Relaxed surfaces of K2SiMg3P4 (Ibam)

Miller indices refer to the conventional cell with roughly a = 5.9 Å, b = 11.8 Å, c = 13.9 Å. A slab's termination, or an adsorbate's site, needn't be the most stable one. Unless it was free, the lattice is the bulk crystal's, which may come from another functional.

A (001) slab (8 K, 12 Mg, 16 P and 4 Si atoms), relaxed in r2SCAN:
40
Lattice="5.9176 0 0 0 11.8448 0 0 0 29.4744" pbc="T T F"
K 1.366 4.474 8.332
K 1.592 10.396 8.332
P 1.302 1.391 9.899
P 4.262 4.614 9.898
P 1.657 7.314 9.899
P 4.615 10.537 9.898
Si 5.905 0.057 11.242
Si 2.971 5.979 11.242
Mg 2.977 0.056 11.258
Mg 2.976 2.923 11.26
Mg 5.906 3.049 11.28
Mg 5.899 5.978 11.258
Mg 5.9 8.845 11.26
Mg 2.971 8.972 11.28
P 4.623 1.375 12.645
P 1.662 4.627 12.583
P 4.253 7.297 12.645
P 1.297 10.55 12.583
K 1.477 1.382 14.745
K 4.436 4.54 14.73
K 1.482 7.304 14.745
K 4.441 10.463 14.73
P 1.664 4.547 16.829
P 1.294 10.47 16.829
P 4.621 1.295 16.891
P 4.256 7.218 16.891
Mg 2.947 2.873 18.195
Mg 0.018 3 18.214
Mg 0.018 5.867 18.216
Si 2.946 5.866 18.232
Mg 0.012 8.796 18.195
Mg 2.941 8.922 18.214
Si 0.013 11.788 18.232
Mg 2.941 11.789 18.216
P 1.303 1.308 19.576
P 4.26 4.531 19.575
P 1.656 7.23 19.576
P 4.616 10.453 19.575
K 4.325 1.449 21.142
K 4.551 7.371 21.142

A (001) slab (8 K, 12 Mg, 16 P and 4 Si atoms), relaxed in r2SCAN with the first 16 atoms held:
40
Lattice="5.9176 0 0 0 11.8448 0 0 0 27.3534" pbc="T T F"
K 1.477 1.388 12.616
K 4.436 4.535 12.616
K 1.482 7.31 12.616
K 4.441 10.457 12.616
P 4.618 1.342 14.737
P 1.66 4.581 14.737
P 4.258 7.264 14.737
P 1.299 10.503 14.737
Si 0 0 16.095
Mg 2.959 0 16.095
Mg 2.959 2.898 16.095
Mg 0 3.025 16.095
Mg 0 5.922 16.095
Si 2.959 5.922 16.095
Mg 0 8.82 16.095
Mg 2.959 8.947 16.095
P 1.217 1.309 8.164
P 4.175 4.614 8.164
P 1.742 7.231 8.164
P 4.701 10.536 8.164
Mg 2.959 0 9.331
Mg 0 5.922 9.331
Mg 2.856 2.896 9.355
Mg 5.814 3.027 9.355
Mg 0.103 8.818 9.355
Mg 3.062 8.949 9.355
Si 0 0 9.531
Si 2.959 5.922 9.531
P 4.55 1.376 10.834
P 1.592 4.546 10.834
P 4.326 7.299 10.834
P 1.367 10.469 10.834
P 1.314 1.356 17.504
P 4.273 4.566 17.504
P 1.645 7.279 17.504
P 4.603 10.488 17.504
K 4.383 1.472 19.232
K 1.424 4.45 19.232
K 4.493 7.395 19.232
K 1.534 10.372 19.232
